Relaxed structures from a DFT study of a free-standing (010) film of 6 cation layers cut from monoclinic (P21/c) HfO2; with 2 H2O taken up on each face per 26 Å² cell

They can include metastable forms, forms that only their symmetry keeps from distorting, and reference structures, such as a clean host or a free molecule. Many lattices were held, and may come from another functional. Learned potentials proposed many of the starting structures, and made any amorphous part.

A film (8 H, 12 Hf and 28 O atoms), relaxed in r2SCAN+rVV10:
48
Lattice="5.0868 0 0 0.8486 5.1799 0 0 0 32.2" pbc="T T F"
H 0.936 0.617 6.987
O 0.474 0.776 7.815
H 3.952 2.088 7.881
H 3.862 0.277 8.024
O 3.243 2.587 8.315
H 1.288 4.139 8.281
O 3.048 0.046 8.515
O 0.9 3.425 8.815
Hf 1.71 1.524 9.336
Hf 4.222 3.686 9.89
O 5.016 1.745 10.404
O 2.235 0.095 10.869
O 2.689 2.677 10.964
O 5.394 4.336 11.429
Hf 3.862 1.087 11.979
Hf 2.07 4.116 12.439
O 0.507 0.865 13.031
O 3.223 2.506 13.455
O 3.64 5.099 13.55
O 0.943 3.454 14.003
Hf 1.655 1.525 14.589
Hf 4.273 3.679 15.019
O 4.986 1.752 15.617
O 2.283 0.107 16.054
O 2.707 2.697 16.146
O 5.41 4.342 16.583
Hf 3.849 1.089 17.181
Hf 2.079 4.115 17.611
O 0.519 0.864 18.197
O 3.216 2.509 18.649
O 3.647 5.096 18.745
O 0.932 3.456 19.169
Hf 1.646 1.526 19.761
Hf 4.287 3.677 20.221
O 4.97 1.747 20.771
O 2.265 0.088 21.236
O 2.659 2.686 21.331
O 5.44 4.336 21.796
Hf 3.797 1.097 22.31
Hf 2.134 4.115 22.864
O 0.476 0.837 23.385
O 3.472 2.637 23.685
H 0.864 1.55 23.919
O 3.667 5.177 23.885
H 4.285 2.867 24.176
H 4.377 4.679 24.318
O 0.898 3.368 24.384
H 1.36 3.209 25.213

A film (8 H, 12 Hf and 28 O atoms), relaxed in r2SCAN+rVV10:
48
Lattice="5.0868 0 0 0.8486 5.1799 0 0 0 32.3" pbc="T T F"
H 0.715 1.087 6.993
H 3.649 4.808 7.645
O 0.425 0.877 7.884
H 4 1.771 8.168
H 1.228 4.203 8.343
O 3.316 2.426 8.443
O 3.649 5.064 8.568
O 0.923 3.463 8.899
Hf 1.682 1.517 9.421
Hf 4.232 3.661 9.981
O 5.035 1.751 10.517
O 2.291 0.119 10.951
O 2.7 2.688 11.065
O 5.415 4.341 11.514
Hf 3.871 1.09 12.082
Hf 2.085 4.122 12.529
O 0.528 0.867 13.124
O 3.24 2.511 13.554
O 3.66 5.103 13.644
O 0.961 3.457 14.092
Hf 1.673 1.529 14.683
Hf 4.291 3.683 15.112
O 5.005 1.758 15.711
O 2.302 0.111 16.148
O 2.726 2.701 16.24
O 5.43 4.347 16.676
Hf 3.868 1.093 17.275
Hf 2.098 4.119 17.704
O 0.538 0.868 18.29
O 3.236 2.513 18.743
O 3.666 5.099 18.838
O 0.951 3.459 19.262
Hf 1.666 1.529 19.855
Hf 4.306 3.68 20.315
O 4.99 1.75 20.865
O 2.285 0.091 21.331
O 2.679 2.688 21.424
O 5.46 4.338 21.89
Hf 3.817 1.099 22.404
Hf 2.155 4.118 22.958
O 0.494 0.837 23.482
O 3.494 2.641 23.776
O 2.838 0.001 23.981
H 0.884 1.552 24.014
H 4.308 2.871 24.268
H 4.396 4.683 24.414
O 0.92 3.368 24.479
H 1.382 3.21 25.307

A film (8 H, 12 Hf and 28 O atoms), relaxed in r2SCAN+rVV10:
48
Lattice="5.0868 0 0 0.8486 5.1799 0 0 0 32.4" pbc="T T F"
H 0.722 1.093 6.994
H 3.652 4.805 7.651
O 0.434 0.878 7.885
H 4.006 1.77 8.172
H 1.234 4.201 8.347
O 3.322 2.426 8.448
O 3.656 5.064 8.573
O 0.93 3.463 8.905
Hf 1.688 1.516 9.426
Hf 4.238 3.66 9.987
O 5.041 1.749 10.522
O 2.297 0.117 10.957
O 2.706 2.687 11.071
O 5.421 4.339 11.519
Hf 3.876 1.089 12.087
Hf 2.091 4.121 12.535
O 0.534 0.866 13.129
O 3.246 2.509 13.561
O 3.665 5.102 13.65
O 0.966 3.456 14.097
Hf 1.678 1.528 14.688
Hf 4.296 3.682 15.119
O 5.011 1.757 15.718
O 2.307 0.11 16.152
O 2.731 2.7 16.247
O 5.436 4.347 16.681
Hf 3.872 1.092 17.281
Hf 2.102 4.118 17.711
O 0.542 0.866 18.302
O 3.242 2.512 18.749
O 3.67 5.099 18.839
O 0.959 3.456 19.27
Hf 1.667 1.531 19.865
Hf 4.301 3.679 20.312
O 4.998 1.75 20.88
O 2.283 0.097 21.328
O 2.722 2.707 21.443
O 5.466 4.34 21.878
Hf 3.815 1.07 22.413
Hf 2.114 4.106 22.974
O 0.507 0.873 23.494
O 3.233 2.473 23.826
O 3.748 5.016 23.951
H 0.811 1.61 24.054
H 4.432 4.36 24.227
O 0.861 3.468 24.515
H 3.225 2.213 24.748
H 1.146 3.689 25.406
